Relaxed structures from a DFT study of B at the Σ5 (210)[001] symmetric tilt grain boundary in fcc Cu

They can include metastable forms and reference structures, such as a clean host or a free molecule. Learned potentials proposed many of the starting structures, and made any amorphous part.

A periodic cell (BCu179), relaxed in r2SCAN with the first 30 atoms held:
180
Lattice="10.727 0 0 3.5757 7.9954 0 0 0 24.6857" pbc="T T T"
Cu 2.682 3.903 0
Cu 6.257 3.903 0
Cu 9.833 3.903 0
Cu 4.47 7.901 0
Cu 8.045 7.901 0
Cu 11.621 7.901 0
Cu 4.47 2.358 1.133
Cu 8.045 2.358 1.133
Cu 11.621 2.358 1.133
Cu 6.257 6.355 1.133
Cu 9.833 6.355 1.133
Cu 13.409 6.355 1.133
Cu 2.682 0.771 1.672
Cu 6.257 0.771 1.672
Cu 9.833 0.771 1.672
Cu 4.47 4.769 1.672
Cu 8.045 4.769 1.672
Cu 11.621 4.769 1.672
Cu 2.682 0.771 23.013
Cu 6.257 0.771 23.013
Cu 9.833 0.771 23.013
Cu 4.47 4.769 23.013
Cu 8.045 4.769 23.013
Cu 11.621 4.769 23.013
Cu 4.47 2.358 23.553
Cu 8.045 2.358 23.553
Cu 11.621 2.358 23.553
Cu 6.257 6.355 23.553
Cu 9.833 6.355 23.553
Cu 13.409 6.355 23.553
Cu 2.683 3.207 2.561
Cu 6.261 3.201 2.564
Cu 9.831 3.201 2.568
Cu 4.473 7.198 2.575
Cu 8.045 7.194 2.574
Cu 11.622 7.193 2.574
Cu 0.893 1.565 3.411
Cu 4.475 1.559 3.401
Cu 8.045 1.553 3.409
Cu 2.689 5.562 3.415
Cu 6.262 5.557 3.414
Cu 9.825 5.558 3.416
Cu 4.484 3.974 4.167
Cu 8.039 3.968 4.17
Cu 11.617 3.983 4.165
Cu 6.262 7.971 4.176
Cu 9.83 7.962 4.173
Cu 13.412 7.966 4.178
Cu 2.698 2.389 4.957
Cu 6.259 2.367 4.976
Cu 9.822 2.374 4.983
Cu 4.491 6.363 5.001
Cu 8.034 6.361 5.003
Cu 11.615 6.374 4.993
Cu 0.907 0.76 5.784
Cu 4.476 0.766 5.781
Cu 8.035 0.761 5.802
Cu 2.707 4.772 5.786
Cu 6.265 4.756 5.824
Cu 9.805 4.771 5.802
Cu 4.51 3.184 6.598
Cu 8.019 3.17 6.589
Cu 11.623 3.167 6.55
Cu 6.272 7.137 6.613
Cu 9.787 7.166 6.608
Cu 13.446 7.155 6.591
Cu 2.706 1.582 7.305
Cu 9.858 1.53 7.368
Cu 6.223 1.58 7.404
Cu 11.614 5.555 7.354
Cu 4.529 5.568 7.457
Cu 7.995 5.553 7.473
Cu 2.697 3.947 8.139
Cu 9.859 3.894 8.168
Cu 11.61 7.934 8.17
Cu 4.558 7.939 8.252
Cu 7.974 7.966 8.26
Cu 6.239 3.996 8.381
Cu 8.057 2.342 8.9
Cu 13.408 6.362 8.94
Cu 4.409 2.343 9.041
Cu 11.692 2.294 8.953
Cu 9.825 6.333 8.964
B 2.681 0.896 9.257
Cu 6.278 6.575 9.444
Cu 6.266 0.684 9.736
Cu 9.823 0.686 9.734
Cu 11.65 4.605 9.654
Cu 8.202 4.624 9.791
Cu 4.314 4.686 9.806
Cu 11.591 7.143 10.638
Cu 1.299 0.717 10.786
Cu 4.029 0.677 10.792
Cu 2.603 2.887 10.865
Cu 8.061 1.583 11.128
Cu 10.254 2.753 11.064
Cu 6.264 4.733 11.087
Cu 10.034 5.306 11.163
Cu 2.488 5.442 11.165
Cu 5.779 2.433 11.355
Cu 4.579 6.471 11.638
Cu 7.962 6.411 11.654
Cu 6.226 0.063 12.279
Cu 9.842 0.092 12.254
Cu 8.192 3.916 12.323
Cu 4.27 4.09 12.405
Cu 11.697 4.126 12.501
Cu 6.246 7.971 12.612
Cu 0.91 1.671 13.106
Cu 4.377 1.638 13.188
Cu 6.254 5.599 13.331
Cu 8.042 1.637 13.404
Cu 2.687 5.731 13.444
Cu 9.802 5.67 13.418
Cu 6.207 3.208 13.905
Cu 9.876 3.214 13.998
Cu 11.595 7.253 13.995
Cu 2.654 3.229 14.053
Cu 8.055 7.242 14.077
Cu 4.448 7.268 14.076
Cu 6.22 0.826 14.835
Cu 9.849 0.818 14.828
Cu 8.024 4.776 14.849
Cu 2.662 0.854 14.894
Cu 4.467 4.815 14.882
Cu 11.615 4.845 14.911
Cu 4.466 2.422 15.632
Cu 11.606 2.416 15.64
Cu 8.033 2.43 15.683
Cu 6.252 6.429 15.68
Cu 9.824 6.441 15.72
Cu 13.396 6.452 15.741
Cu 6.247 4.004 16.443
Cu 0.889 0.027 16.493
Cu 4.457 0.027 16.484
Cu 8.034 0.032 16.459
Cu 2.675 4.015 16.476
Cu 9.824 4.012 16.458
Cu 2.677 1.625 17.282
Cu 6.245 1.613 17.265
Cu 9.826 1.613 17.266
Cu 4.471 5.614 17.285
Cu 8.033 5.608 17.27
Cu 11.61 5.62 17.303
Cu 4.468 3.207 18.073
Cu 8.037 3.208 18.084
Cu 11.612 3.209 18.074
Cu 6.254 7.212 18.096
Cu 9.825 7.215 18.105
Cu 13.401 7.216 18.114
Cu 0.89 0.812 18.887
Cu 4.466 0.811 18.885
Cu 8.038 0.808 18.877
Cu 2.68 4.803 18.88
Cu 6.255 4.801 18.871
Cu 9.822 4.801 18.875
Cu 2.679 2.409 19.692
Cu 6.254 2.404 19.69
Cu 9.828 2.405 19.689
Cu 4.47 6.404 19.699
Cu 8.04 6.403 19.695
Cu 11.614 6.404 19.706
Cu 2.681 0.003 20.512
Cu 6.254 0.002 20.517
Cu 9.83 0.003 20.518
Cu 4.471 3.997 20.502
Cu 8.041 3.997 20.507
Cu 11.616 3.998 20.502
Cu 0.893 1.581 21.272
Cu 4.468 1.58 21.272
Cu 8.042 1.579 21.27
Cu 2.681 5.575 21.272
Cu 6.257 5.575 21.27
Cu 9.828 5.574 21.271
Cu 2.681 3.212 22.112
Cu 6.257 3.211 22.113
Cu 9.832 3.211 22.112
Cu 4.47 7.21 22.116
Cu 8.043 7.209 22.116
Cu 11.62 7.209 22.118

A periodic cell (BCu179), relaxed in r2SCAN with the first 30 atoms held:
180
Lattice="10.727 0 0 3.5757 7.9954 0 0 0 24.6857" pbc="T T T"
Cu 2.682 3.903 0
Cu 6.257 3.903 0
Cu 9.833 3.903 0
Cu 4.47 7.901 0
Cu 8.045 7.901 0
Cu 11.621 7.901 0
Cu 4.47 2.358 1.133
Cu 8.045 2.358 1.133
Cu 11.621 2.358 1.133
Cu 6.257 6.355 1.133
Cu 9.833 6.355 1.133
Cu 13.409 6.355 1.133
Cu 2.682 0.771 1.672
Cu 6.257 0.771 1.672
Cu 9.833 0.771 1.672
Cu 4.47 4.769 1.672
Cu 8.045 4.769 1.672
Cu 11.621 4.769 1.672
Cu 2.682 0.771 23.013
Cu 6.257 0.771 23.013
Cu 9.833 0.771 23.013
Cu 4.47 4.769 23.013
Cu 8.045 4.769 23.013
Cu 11.621 4.769 23.013
Cu 4.47 2.358 23.553
Cu 8.045 2.358 23.553
Cu 11.621 2.358 23.553
Cu 6.257 6.355 23.553
Cu 9.833 6.355 23.553
Cu 13.409 6.355 23.553
Cu 2.68 3.184 2.567
Cu 6.257 3.185 2.566
Cu 9.835 3.186 2.567
Cu 4.469 7.18 2.567
Cu 8.046 7.179 2.571
Cu 11.62 7.18 2.572
Cu 0.894 1.529 3.403
Cu 4.464 1.532 3.404
Cu 8.047 1.537 3.402
Cu 2.679 5.527 3.404
Cu 6.257 5.527 3.406
Cu 9.836 5.532 3.413
Cu 4.463 3.934 4.164
Cu 8.047 3.938 4.167
Cu 11.623 3.929 4.174
Cu 6.255 7.926 4.16
Cu 9.832 7.936 4.164
Cu 13.409 7.929 4.161
Cu 2.675 2.318 4.978
Cu 6.25 2.333 4.965
Cu 9.842 2.321 4.973
Cu 4.463 6.312 4.973
Cu 8.041 6.319 4.984
Cu 11.63 6.317 4.986
Cu 0.896 0.687 5.78
Cu 4.446 0.71 5.782
Cu 8.061 0.714 5.774
Cu 2.675 4.7 5.798
Cu 6.247 4.708 5.791
Cu 9.848 4.693 5.8
Cu 4.443 3.104 6.575
Cu 8.057 3.092 6.561
Cu 11.629 3.074 6.593
Cu 6.234 7.096 6.573
Cu 9.84 7.078 6.551
Cu 13.424 7.101 6.578
Cu 6.249 1.484 7.32
Cu 2.648 1.488 7.435
Cu 9.859 1.487 7.406
Cu 8.066 5.447 7.379
Cu 4.437 5.5 7.393
Cu 11.638 5.451 7.406
Cu 8.065 7.835 8.139
Cu 11.612 7.843 8.131
Cu 9.878 3.783 8.241
Cu 6.245 3.881 8.166
Cu 0.883 -0.001 8.316
Cu 2.642 3.81 8.257
B 11.603 2.258 8.564
Cu 4.51 2.278 8.937
Cu 7.986 2.281 8.918
Cu 9.873 6.193 8.929
Cu 6.246 6.286 8.901
Cu 13.391 6.267 8.949
Cu 6.271 0.553 9.655
Cu 2.835 0.564 9.789
Cu 9.671 0.616 9.765
Cu 4.474 4.635 9.759
Cu 8.037 4.604 9.76
Cu 11.615 3.993 9.913
Cu 0.899 1.607 10.593
Cu 6.247 3.145 10.683
Cu 11.599 6.945 10.724
Cu 8.173 6.977 10.71
Cu 4.362 7.085 10.776
Cu 7.868 1.403 11.147
Cu 2.627 5.269 11.099
Cu 9.885 5.254 11.125
Cu 4.646 1.39 11.15
Cu 6.247 5.593 11.158
Cu 2.756 2.811 11.513
Cu 9.77 2.808 11.53
Cu 2.691 0.157 12.263
Cu 9.805 0.224 12.282
Cu 6.266 0.044 12.385
Cu 4.568 4.235 12.385
Cu 7.933 4.222 12.385
Cu 11.629 4.249 12.48
Cu 0.908 1.794 13.111
Cu 2.712 5.836 13.342
Cu 4.45 1.815 13.382
Cu 8.049 1.815 13.388
Cu 6.255 5.813 13.436
Cu 9.802 5.777 13.389
Cu 4.473 7.397 13.947
Cu 2.689 3.394 14.015
Cu 9.832 3.372 14.022
Cu 8.027 7.377 14.01
Cu 11.634 7.36 13.991
Cu 6.248 3.368 14.059
Cu 2.645 0.939 14.806
Cu 6.255 0.93 14.843
Cu 9.867 0.935 14.803
Cu 4.462 4.947 14.883
Cu 8.038 4.932 14.893
Cu 11.631 4.961 14.884
Cu 11.623 2.534 15.61
Cu 4.458 2.54 15.702
Cu 8.051 2.538 15.705
Cu 9.829 6.549 15.696
Cu 6.248 6.557 15.719
Cu 13.42 6.552 15.681
Cu 0.891 0.122 16.45
Cu 8.056 0.121 16.447
Cu 4.459 0.126 16.458
Cu 2.674 4.115 16.469
Cu 6.251 4.119 16.488
Cu 9.844 4.116 16.467
Cu 2.668 1.7 17.256
Cu 6.256 1.699 17.271
Cu 9.846 1.701 17.252
Cu 4.463 5.701 17.291
Cu 8.047 5.705 17.288
Cu 11.625 5.71 17.283
Cu 4.463 3.285 18.098
Cu 8.051 3.288 18.095
Cu 11.621 3.284 18.071
Cu 6.254 7.29 18.102
Cu 9.834 7.293 18.089
Cu 13.41 7.289 18.089
Cu 0.893 0.87 18.87
Cu 4.465 0.872 18.872
Cu 8.051 0.873 18.867
Cu 2.678 4.868 18.88
Cu 6.257 4.869 18.884
Cu 9.838 4.872 18.875
Cu 2.677 2.456 19.688
Cu 6.258 2.458 19.691
Cu 9.837 2.459 19.685
Cu 4.467 6.457 19.702
Cu 8.048 6.459 19.699
Cu 11.621 6.462 19.696
Cu 2.681 0.044 20.515
Cu 6.259 0.045 20.509
Cu 9.833 0.044 20.509
Cu 4.467 4.039 20.513
Cu 8.049 4.04 20.512
Cu 11.621 4.038 20.504
Cu 0.893 1.607 21.267
Cu 4.47 1.608 21.267
Cu 8.047 1.609 21.266
Cu 2.68 5.605 21.27
Cu 6.258 5.606 21.271
Cu 9.837 5.606 21.268
Cu 2.681 3.227 22.113
Cu 6.258 3.227 22.113
Cu 9.834 3.228 22.113
Cu 4.469 7.227 22.119
Cu 8.046 7.227 22.117
Cu 11.621 7.228 22.117

A periodic cell (BCu179), relaxed in r2SCAN with the first 30 atoms held:
180
Lattice="10.727 0 0 3.5757 7.9954 0 0 0 24.6857" pbc="T T T"
Cu 2.682 3.903 0
Cu 6.257 3.903 0
Cu 9.833 3.903 0
Cu 4.47 7.901 0
Cu 8.045 7.901 0
Cu 11.621 7.901 0
Cu 4.47 2.358 1.133
Cu 8.045 2.358 1.133
Cu 11.621 2.358 1.133
Cu 6.257 6.355 1.133
Cu 9.833 6.355 1.133
Cu 13.409 6.355 1.133
Cu 2.682 0.771 1.672
Cu 6.257 0.771 1.672
Cu 9.833 0.771 1.672
Cu 4.47 4.769 1.672
Cu 8.045 4.769 1.672
Cu 11.621 4.769 1.672
Cu 2.682 0.771 23.013
Cu 6.257 0.771 23.013
Cu 9.833 0.771 23.013
Cu 4.47 4.769 23.013
Cu 8.045 4.769 23.013
Cu 11.621 4.769 23.013
Cu 4.47 2.358 23.553
Cu 8.045 2.358 23.553
Cu 11.621 2.358 23.553
Cu 6.257 6.355 23.553
Cu 9.833 6.355 23.553
Cu 13.409 6.355 23.553
Cu 2.683 3.247 2.572
Cu 6.259 3.244 2.574
Cu 9.833 3.246 2.573
Cu 4.471 7.246 2.571
Cu 8.046 7.247 2.571
Cu 11.62 7.245 2.572
Cu 0.895 1.641 3.428
Cu 4.471 1.641 3.428
Cu 8.046 1.638 3.429
Cu 2.683 5.642 3.422
Cu 6.26 5.641 3.42
Cu 9.831 5.642 3.421
Cu 2.683 0.089 4.188
Cu 6.257 0.088 4.19
Cu 9.834 0.086 4.183
Cu 4.473 4.086 4.176
Cu 8.047 4.083 4.176
Cu 11.618 4.087 4.173
Cu 2.683 2.521 5
Cu 6.261 2.512 5.005
Cu 9.833 2.511 5.005
Cu 4.476 6.517 4.996
Cu 8.044 6.521 4.997
Cu 11.618 6.518 5
Cu 0.898 0.94 5.835
Cu 4.468 0.944 5.837
Cu 8.047 0.933 5.838
Cu 2.684 4.947 5.812
Cu 6.267 4.943 5.809
Cu 9.825 4.947 5.81
Cu 4.48 3.379 6.592
Cu 8.049 3.363 6.598
Cu 11.613 3.38 6.589
Cu 6.262 7.374 6.625
Cu 9.822 7.376 6.626
Cu 13.419 7.37 6.605
Cu 2.679 1.815 7.419
Cu 6.26 1.79 7.442
Cu 9.84 1.778 7.442
Cu 4.497 5.801 7.417
Cu 8.036 5.814 7.422
Cu 11.607 5.806 7.415
Cu 2.683 4.245 8.209
Cu 6.285 4.234 8.221
Cu 9.812 4.238 8.215
Cu 0.928 0.224 8.284
Cu 4.443 0.238 8.291
Cu 8.042 0.216 8.275
Cu 8.068 2.637 9.001
Cu 4.485 2.688 8.981
Cu 11.593 2.696 8.983
Cu 9.791 6.671 9.04
Cu 13.434 6.657 8.967
Cu 6.269 6.701 9.082
Cu 4.52 5.086 9.824
Cu 8.044 5.091 9.83
Cu 11.587 5.113 9.82
Cu 6.204 1.029 9.881
Cu 9.907 0.977 9.886
Cu 2.672 1.183 9.854
Cu 2.678 3.586 10.632
Cu 6.324 3.495 10.655
Cu 9.786 3.59 10.687
Cu 11.594 7.474 10.73
Cu 7.823 7.661 11.031
Cu 4.74 7.618 11.076
Cu 2.757 6.037 11.246
Cu 8.098 1.868 11.283
Cu 4.51 2.137 11.332
Cu 11.544 2.115 11.317
Cu 6.319 5.834 11.386
Cu 9.716 6.04 11.403
Cu 11.688 4.43 12.211
Cu 6.254 0.434 12.345
Cu 4.388 4.408 12.292
Cu 9.826 0.292 12.384
Cu 8.026 4.091 12.381
B 6.29 7.438 12.818
Cu 1.379 1.068 13.264
Cu 4.032 1.093 13.306
Cu 10.238 2.753 13.484
Cu 2.605 5.603 13.505
Cu 8.047 1.638 13.58
Cu 5.893 2.843 13.579
Cu 9.86 5.17 13.554
Cu 6.272 5.312 13.611
Cu 2.657 3.112 13.777
Cu 8.152 6.833 13.826
Cu 11.464 7.101 13.85
Cu 4.504 6.894 14.03
Cu 6.158 0.627 14.861
Cu 9.879 0.573 14.852
Cu 8.05 4.4 14.919
Cu 4.388 4.544 14.912
Cu 11.672 4.57 14.92
Cu 2.705 0.368 15.071
Cu 4.371 2.174 15.607
Cu 11.686 2.159 15.572
Cu 9.827 6.211 15.706
Cu 8.047 2.166 15.834
Cu 6.274 6.099 15.847
Cu 13.386 6.24 15.778
Cu 6.205 3.725 16.438
Cu 9.884 3.76 16.439
Cu 11.593 7.8 16.447
Cu 2.659 3.781 16.491
Cu 4.445 7.775 16.536
Cu 8.081 7.762 16.536
Cu 2.675 1.406 17.316
Cu 6.214 1.406 17.298
Cu 9.868 1.405 17.283
Cu 4.438 5.393 17.323
Cu 8.085 5.365 17.299
Cu 11.607 5.415 17.309
Cu 4.449 3.019 18.087
Cu 8.05 3.034 18.117
Cu 11.622 3.016 18.084
Cu 6.262 7.031 18.136
Cu 9.847 7.027 18.125
Cu 13.381 7.04 18.138
Cu 0.891 0.651 18.918
Cu 4.468 0.652 18.918
Cu 8.039 0.663 18.881
Cu 2.664 4.646 18.901
Cu 6.254 4.644 18.869
Cu 9.847 4.636 18.895
Cu 2.678 2.279 19.712
Cu 6.251 2.284 19.701
Cu 9.835 2.275 19.703
Cu 4.463 6.276 19.709
Cu 8.052 6.27 19.703
Cu 11.615 6.279 19.724
Cu 4.468 3.901 20.507
Cu 8.043 3.901 20.512
Cu 11.619 3.895 20.516
Cu 6.258 7.899 20.53
Cu 9.837 7.903 20.524
Cu 13.4 7.902 20.53
Cu 0.892 1.507 21.287
Cu 4.472 1.51 21.286
Cu 8.042 1.512 21.278
Cu 2.681 5.503 21.283
Cu 6.259 5.503 21.272
Cu 9.83 5.503 21.282
Cu 2.683 3.169 22.115
Cu 6.257 3.171 22.113
Cu 9.832 3.168 22.113
Cu 4.469 7.165 22.115
Cu 8.047 7.166 22.114
Cu 11.619 7.169 22.122

A slab (BCu180), relaxed in r2SCAN with the first 30 atoms held:
181
Lattice="10.727 0 0 3.5757 7.9954 0 0 0 36.25" pbc="T T F"
Cu 2.678 0.809 16.051
Cu 6.254 0.809 16.051
Cu 9.829 0.809 16.051
Cu 4.466 4.806 16.051
Cu 8.042 4.806 16.051
Cu 11.617 4.806 16.051
Cu 4.466 2.399 16.594
Cu 8.042 2.399 16.594
Cu 11.617 2.399 16.594
Cu 6.254 6.396 16.594
Cu 9.829 6.396 16.594
Cu 13.405 6.396 16.594
Cu 2.678 3.949 17.728
Cu 6.254 3.949 17.728
Cu 9.829 3.949 17.728
Cu 4.466 7.947 17.728
Cu 8.042 7.947 17.728
Cu 11.617 7.947 17.728
Cu 4.466 2.401 18.861
Cu 8.042 2.401 18.861
Cu 11.617 2.401 18.861
Cu 6.254 6.399 18.861
Cu 9.829 6.399 18.861
Cu 13.405 6.399 18.861
Cu 2.678 0.811 19.405
Cu 6.254 0.811 19.405
Cu 9.829 0.811 19.405
Cu 4.466 4.809 19.405
Cu 8.042 4.809 19.405
Cu 11.617 4.809 19.405
Cu 2.667 5.708 6.408
B 13.408 7.828 6.399
Cu 8.322 1.459 6.452
Cu 11.333 1.455 6.452
Cu 4.458 1.658 6.48
Cu 6.292 5.582 6.47
Cu 9.794 5.643 6.476
Cu 2.588 3.186 7.109
Cu 6.35 3.152 7.116
Cu 4.493 7.146 7.114
Cu 11.598 7.167 7.134
Cu 9.823 3.268 7.185
Cu 8.024 7.232 7.156
Cu 4.457 4.728 7.834
Cu 2.632 0.805 7.867
Cu 6.284 0.792 7.866
Cu 8.04 4.8 7.929
Cu 11.619 4.793 7.901
Cu 9.829 0.814 8.18
Cu 4.464 2.415 8.73
Cu 6.249 6.415 8.745
Cu 8.036 2.424 8.767
Cu 11.62 2.431 8.759
Cu 9.818 6.421 8.762
Cu 13.415 6.389 8.79
Cu 4.459 0.022 9.538
Cu 2.685 4.009 9.525
Cu 6.245 4.007 9.533
Cu 0.925 0.008 9.581
Cu 8.007 0.003 9.586
Cu 9.827 4.011 9.574
Cu 2.688 1.611 10.338
Cu 6.239 1.605 10.34
Cu 4.477 5.595 10.329
Cu 8.032 5.599 10.349
Cu 11.613 5.597 10.345
Cu 9.831 1.637 10.437
Cu 4.466 3.203 11.138
Cu 8.024 3.208 11.166
Cu 11.633 3.211 11.161
Cu 6.262 7.201 11.154
Cu 9.813 7.198 11.159
Cu 13.409 7.209 11.165
Cu 4.463 0.808 11.95
Cu 2.686 4.812 11.931
Cu 6.245 4.803 11.947
Cu 0.905 0.815 11.96
Cu 8.027 0.81 11.96
Cu 9.827 4.801 11.956
Cu 4.47 6.415 12.746
Cu 11.616 6.413 12.748
Cu 2.687 2.42 12.757
Cu 6.242 2.415 12.756
Cu 9.831 2.428 12.787
Cu 8.037 6.407 12.755
Cu 2.682 0.014 13.567
Cu 6.249 0.013 13.568
Cu 9.83 0.021 13.57
Cu 4.462 4.014 13.559
Cu 8.035 4.013 13.568
Cu 11.627 4.019 13.564
Cu 0.897 1.604 14.327
Cu 4.464 1.599 14.329
Cu 8.036 1.601 14.327
Cu 2.681 5.604 14.317
Cu 6.25 5.598 14.325
Cu 9.829 5.596 14.324
Cu 2.681 3.244 15.167
Cu 6.251 3.241 15.163
Cu 9.831 3.245 15.17
Cu 4.466 7.238 15.161
Cu 8.042 7.235 15.163
Cu 11.617 7.236 15.16
Cu 2.678 3.24 20.295
Cu 6.254 3.241 20.294
Cu 9.829 3.24 20.296
Cu 4.466 7.239 20.294
Cu 8.042 7.238 20.295
Cu 11.617 7.238 20.295
Cu 0.889 1.602 21.133
Cu 4.466 1.602 21.133
Cu 8.041 1.602 21.134
Cu 2.678 5.6 21.133
Cu 6.253 5.6 21.132
Cu 9.829 5.6 21.132
Cu 2.677 0.019 21.886
Cu 6.253 0.019 21.886
Cu 9.828 0.019 21.884
Cu 4.465 4.016 21.885
Cu 8.04 4.016 21.886
Cu 11.616 4.016 21.884
Cu 2.676 2.417 22.704
Cu 6.252 2.417 22.704
Cu 9.827 2.417 22.705
Cu 4.464 6.416 22.703
Cu 8.04 6.415 22.703
Cu 11.615 6.415 22.703
Cu 0.887 0.81 23.509
Cu 4.463 0.811 23.507
Cu 8.039 0.81 23.509
Cu 2.676 4.808 23.507
Cu 6.251 4.808 23.507
Cu 9.827 4.808 23.507
Cu 4.463 3.211 24.292
Cu 8.039 3.211 24.292
Cu 11.615 3.211 24.291
Cu 6.251 7.209 24.292
Cu 9.827 7.209 24.292
Cu 13.402 7.209 24.291
Cu 2.675 1.607 25.104
Cu 6.251 1.607 25.104
Cu 9.827 1.607 25.104
Cu 4.463 5.606 25.103
Cu 8.039 5.605 25.104
Cu 11.614 5.605 25.103
Cu 0.886 0.004 25.906
Cu 4.463 0.005 25.905
Cu 8.038 0.005 25.906
Cu 2.674 4.003 25.904
Cu 6.25 4.003 25.905
Cu 9.826 4.003 25.905
Cu 4.461 2.417 26.694
Cu 8.037 2.417 26.695
Cu 11.612 2.417 26.694
Cu 6.249 6.415 26.694
Cu 9.825 6.415 26.695
Cu 13.401 6.415 26.694
Cu 2.673 0.821 27.49
Cu 6.249 0.822 27.49
Cu 9.825 0.821 27.491
Cu 4.461 4.819 27.489
Cu 8.037 4.819 27.49
Cu 11.612 4.819 27.49
Cu 2.673 3.187 28.343
Cu 6.248 3.187 28.344
Cu 9.824 3.187 28.344
Cu 4.46 7.184 28.345
Cu 8.036 7.184 28.344
Cu 11.613 7.184 28.345
Cu 0.885 1.605 29.09
Cu 4.46 1.606 29.089
Cu 8.037 1.606 29.09
Cu 2.673 5.603 29.089
Cu 6.248 5.603 29.089
Cu 9.824 5.603 29.09
Cu 2.672 0.024 29.767
Cu 6.249 0.024 29.767
Cu 9.824 0.024 29.769
Cu 4.46 4.022 29.767
Cu 8.036 4.021 29.768
Cu 11.612 4.021 29.768

A slab (BCu179), relaxed in r2SCAN with the first 30 atoms held:
180
Lattice="10.727 0 0 3.5757 7.9954 0 0 0 36.25" pbc="T T F"
Cu 2.678 0.809 16.051
Cu 6.254 0.809 16.051
Cu 9.829 0.809 16.051
Cu 4.466 4.806 16.051
Cu 8.042 4.806 16.051
Cu 11.617 4.806 16.051
Cu 4.466 2.399 16.594
Cu 8.042 2.399 16.594
Cu 11.617 2.399 16.594
Cu 6.254 6.396 16.594
Cu 9.829 6.396 16.594
Cu 13.405 6.396 16.594
Cu 2.678 3.949 17.728
Cu 6.254 3.949 17.728
Cu 9.829 3.949 17.728
Cu 4.466 7.947 17.728
Cu 8.042 7.947 17.728
Cu 11.617 7.947 17.728
Cu 4.466 2.401 18.861
Cu 8.042 2.401 18.861
Cu 11.617 2.401 18.861
Cu 6.254 6.399 18.861
Cu 9.829 6.399 18.861
Cu 13.405 6.399 18.861
Cu 2.678 0.811 19.405
Cu 6.254 0.811 19.405
Cu 9.829 0.811 19.405
Cu 4.466 4.809 19.405
Cu 8.042 4.809 19.405
Cu 11.617 4.809 19.405
Cu 0.888 1.62 6.489
Cu 4.463 1.62 6.489
Cu 8.039 1.621 6.49
Cu 2.676 5.619 6.491
Cu 6.251 5.618 6.49
Cu 9.826 5.618 6.491
Cu 2.675 3.202 7.163
Cu 6.25 3.202 7.163
Cu 9.827 3.202 7.163
Cu 4.463 7.2 7.163
Cu 8.038 7.2 7.164
Cu 11.614 7.2 7.164
Cu 2.675 0.786 7.911
Cu 6.25 0.787 7.912
Cu 9.827 0.787 7.912
Cu 4.463 4.784 7.912
Cu 8.038 4.784 7.912
Cu 11.614 4.784 7.913
Cu 4.463 2.42 8.767
Cu 8.039 2.421 8.767
Cu 11.615 2.421 8.767
Cu 6.251 6.418 8.767
Cu 9.827 6.418 8.768
Cu 13.403 6.419 8.767
Cu 0.888 0.017 9.56
Cu 4.463 0.016 9.56
Cu 8.04 0.017 9.56
Cu 2.676 4.014 9.56
Cu 6.251 4.014 9.56
Cu 9.828 4.014 9.56
Cu 2.677 1.605 10.349
Cu 6.252 1.605 10.35
Cu 9.828 1.606 10.349
Cu 4.465 5.603 10.35
Cu 8.04 5.603 10.35
Cu 11.616 5.604 10.351
Cu 4.465 3.205 11.157
Cu 8.041 3.205 11.157
Cu 11.616 3.205 11.157
Cu 6.252 7.203 11.159
Cu 9.829 7.203 11.158
Cu 13.404 7.203 11.158
Cu 0.889 0.81 11.952
Cu 4.465 0.81 11.952
Cu 8.041 0.811 11.952
Cu 2.677 4.808 11.952
Cu 6.252 4.809 11.952
Cu 9.828 4.809 11.952
Cu 2.677 2.416 12.755
Cu 6.252 2.416 12.756
Cu 9.828 2.416 12.756
Cu 4.465 6.414 12.757
Cu 8.04 6.414 12.756
Cu 11.616 6.414 12.758
Cu 2.677 0.017 13.565
Cu 6.253 0.017 13.565
Cu 9.828 0.017 13.565
Cu 4.465 4.014 13.564
Cu 8.04 4.014 13.563
Cu 11.616 4.014 13.564
Cu 0.889 1.602 14.327
Cu 4.465 1.602 14.327
Cu 8.041 1.601 14.327
Cu 2.677 5.598 14.327
Cu 6.253 5.599 14.327
Cu 9.828 5.599 14.326
Cu 2.678 3.24 15.161
Cu 6.254 3.241 15.162
Cu 9.829 3.241 15.162
Cu 4.466 7.238 15.163
Cu 8.041 7.238 15.161
Cu 11.617 7.238 15.163
Cu 2.679 3.246 20.285
Cu 6.256 3.244 20.291
Cu 9.827 3.241 20.293
Cu 4.465 7.237 20.295
Cu 8.042 7.238 20.295
Cu 11.617 7.237 20.293
Cu 0.886 1.6 21.131
Cu 4.471 1.603 21.132
Cu 8.04 1.601 21.131
Cu 2.676 5.598 21.133
Cu 6.256 5.603 21.138
Cu 9.828 5.599 21.134
Cu 2.678 0.02 21.887
Cu 6.256 0.016 21.887
Cu 9.825 0.014 21.887
Cu 4.471 4.019 21.886
Cu 8.04 4.017 21.889
Cu 11.612 4.015 21.884
Cu 2.677 2.427 22.677
Cu 6.26 2.419 22.702
Cu 9.822 2.417 22.701
Cu 4.464 6.413 22.706
Cu 8.044 6.413 22.71
Cu 11.613 6.41 22.707
Cu 0.879 0.808 23.499
Cu 4.474 0.811 23.502
Cu 8.038 0.806 23.509
Cu 2.674 4.804 23.505
Cu 6.258 4.808 23.517
Cu 9.823 4.805 23.516
Cu 4.474 3.213 24.285
Cu 8.041 3.208 24.303
Cu 11.603 3.211 24.288
Cu 6.254 7.207 24.295
Cu 9.833 7.204 24.3
Cu 13.394 7.201 24.298
Cu 2.676 1.629 25.036
Cu 6.26 1.609 25.107
Cu 9.818 1.606 25.105
Cu 4.467 5.6 25.109
Cu 8.043 5.598 25.119
Cu 11.607 5.601 25.113
Cu 8.036 0.006 25.92
Cu 2.675 4.006 25.889
Cu 6.257 4 25.922
Cu 9.821 3.995 25.927
Cu 4.447 7.993 25.884
Cu 8.059 7.994 25.887
Cu 4.47 2.424 26.686
Cu 8.037 2.412 26.718
Cu 11.609 2.421 26.691
Cu 6.259 6.407 26.703
Cu 9.822 6.411 26.717
Cu 13.4 6.409 26.706
Cu 2.679 0.84 27.333
Cu 6.214 0.829 27.505
Cu 9.853 0.821 27.494
Cu 4.474 4.82 27.501
Cu 8.036 4.794 27.518
Cu 11.606 4.819 27.502
Cu 2.681 3.232 28.28
Cu 11.611 7.197 28.348
Cu 9.878 3.124 28.405
Cu 6.198 3.16 28.394
Cu 4.464 7.174 28.374
Cu 8.04 7.153 28.393
Cu 1.158 1.472 29.143
Cu 4.205 1.471 29.14
Cu 8.025 1.614 29.083
Cu 2.664 5.622 29.098
Cu 9.853 5.573 29.106
B 6.253 7.844 29.102
Cu 6.235 5.67 29.165
Cu 6.254 0.053 29.764
Cu 9.823 0.085 29.759
Cu 4.419 3.989 29.772
Cu 8.027 4.009 29.768
Cu 11.67 3.96 29.774
